Relaxed structures from a DFT study of these cases:
- solid Ru(cod)(acac)2; molecular crystal, 4 formula units per primitive cell
- gaseous Ru(cod)(acac)2; 4 formula units per primitive cell

They can include metastable forms, forms that only their symmetry keeps from distorting, and reference structures, such as a clean host or a free molecule. Many lattices were held, and may come from another functional.

The crystal (RuC18H26O4), relaxed in rev-vdW-DF2 with the lattice free:
{"group": "P2_1/c", "cell": {"a": 7.776, "b": 15.951, "c": 14.594, "beta": 106.94}, "sites": [["C", "4e", 0.01, 0.612, 0.4151], ["C", "4e", 0.0328, 0.6346, 0.5208], ["C", "4e", 0.0705, 0.5933, 0.076], ["C", "4e", 0.0824, 0.18, 0.155], ["C", "4e", 0.1122, 0.1928, 0.9663], ["C", "4e", 0.1162, 0.0843, 0.4401], ["C", "4e", 0.1562, 0.648, 0.0283], ["C", "4e", 0.1829, 0.0208, 0.382], ["C", "4e", 0.2382, 0.6745, 0.7659], ["C", "4e", 0.2451, 0.0397, 0.8165], ["C", "4e", 0.2682, 0.1833, 0.2001], ["C", "4e", 0.2964, 0.1813, 0.0111], ["C", "4e", 0.3011, 0.1014, 0.7524], ["C", "4e", 0.3586, 0.6491, 0.0556], ["C", "4e", 0.3748, 0.1062, 0.0737], ["C", "4e", 0.403, 0.122, 0.1816], ["C", "4e", 0.4393, 0.6671, 0.7899], ["C", "4e", 0.4852, 0.1175, 0.7678], ["H", "4e", 0.0041, 0.7133, 0.31], ["H", "4e", 0.0371, 0.5765, 0.5632], ["H", "4e", 0.0655, 0.0527, 0.104], ["H", "4e", 0.074, 0.232, 0.9016], ["H", "4e", 0.0927, 0.5337, 0.8643], ["H", "4e", 0.1135, 0.0573, 0.8241], ["H", "4e", 0.144, 0.6002, 0.4063], ["H", "4e", 0.1568, 0.5505, 0.1277], ["H", "4e", 0.1637, 0.6656, 0.5505], ["H", "4e", 0.169, 0.6219, 0.722], ["H", "4e", 0.1873, 0.0504, 0.3141], ["H", "4e", 0.1955, 0.733, 0.7249], ["H", "4e", 0.1966, 0.6789, 0.8316], ["H", "4e", 0.232, 0.5235, 0.2842], ["H", "4e", 0.2875, 0.0509, 0.0494], ["H", "4e", 0.313, 0.2169, 0.2687], ["H", "4e", 0.3201, 0.0007, 0.4208], ["H", "4e", 0.3443, 0.0363, 0.8875], ["H", "4e", 0.3901, 0.2143, 0.9804], ["H", "4e", 0.3987, 0.0619, 0.2192], ["H", "4e", 0.4069, 0.653, 0.9919], ["H", "4e", 0.4078, 0.7061, 0.0985], ["H", "4e", 0.4179, 0.5941, 0.0986], ["H", "4e", 0.4212, 0.5858, 0.6716], ["H", "4e", 0.4612, 0.6477, 0.2865], ["H", "4e", 0.4947, 0.5904, 0.4376], ["O", "4e", 0.0801, 0.7009, 0.9618], ["O", "4e", 0.1719, 0.1331, 0.6854], ["O", "4e", 0.2379, 0.1272, 0.5001], ["O", "4e", 0.4753, 0.2109, 0.6369], ["Ru", "4e", 0.1969, 0.222, 0.5875]]}

A free molecule (18 C, 26 H, 4 O and 1 Ru atoms), relaxed in rev-vdW-DF2:
49
pbc="F F F"
H 0.711 -3.428 -2.438
H 3.615 2.267 0.054
H -2.399 -2.198 -3.307
H -0.934 -2.989 -3.975
H -1.199 -1.228 -4.177
H 2.454 -4.164 -1.108
H 2.171 -3.873 0.637
H 3.307 -2.842 -0.247
H 2.807 1.199 -3.124
H 1.986 2.756 -2.928
H 3.626 2.53 -2.244
H 2.42 2.192 3.296
H 3.928 2.184 2.324
H 3.283 0.669 3.028
H -3.961 -1.17 1.095
H -3.282 -1.426 -0.517
H -1.512 0.702 3.793
H -2.916 0.596 2.738
H -3.998 0.778 -0.755
H -3.749 1.194 0.936
H -2.217 2.829 2.31
H -0.517 2.446 2.612
H -1.48 -2.234 0.839
H -0.383 -0.973 2.576
H -1.858 1.574 -1.341
H -0.471 2.758 0.236
O -1.099 -0.763 -1.573
O 1.113 -1.474 0.222
O 0.903 0.933 -1.333
O 1.06 0.773 1.594
C 0.459 -2.59 -1.79
C 2.653 1.754 0.074
C -0.612 -1.779 -2.194
C 1.244 -2.417 -0.636
C 2.018 1.541 -1.162
C 2.175 1.359 1.333
C -1.32 -2.082 -3.493
C 2.357 -3.391 -0.336
C 2.662 2.043 -2.431
C 3.013 1.628 2.559
C -3.153 -0.847 0.409
C -1.82 0.716 2.735
C -3.297 0.659 0.085
C -1.427 2.077 2.116
C -1.803 -1.197 0.996
C -1.184 -0.472 2.025
C -1.975 1.321 -0.283
C -1.148 1.989 0.631
Ru -0.251 0.067 0.139
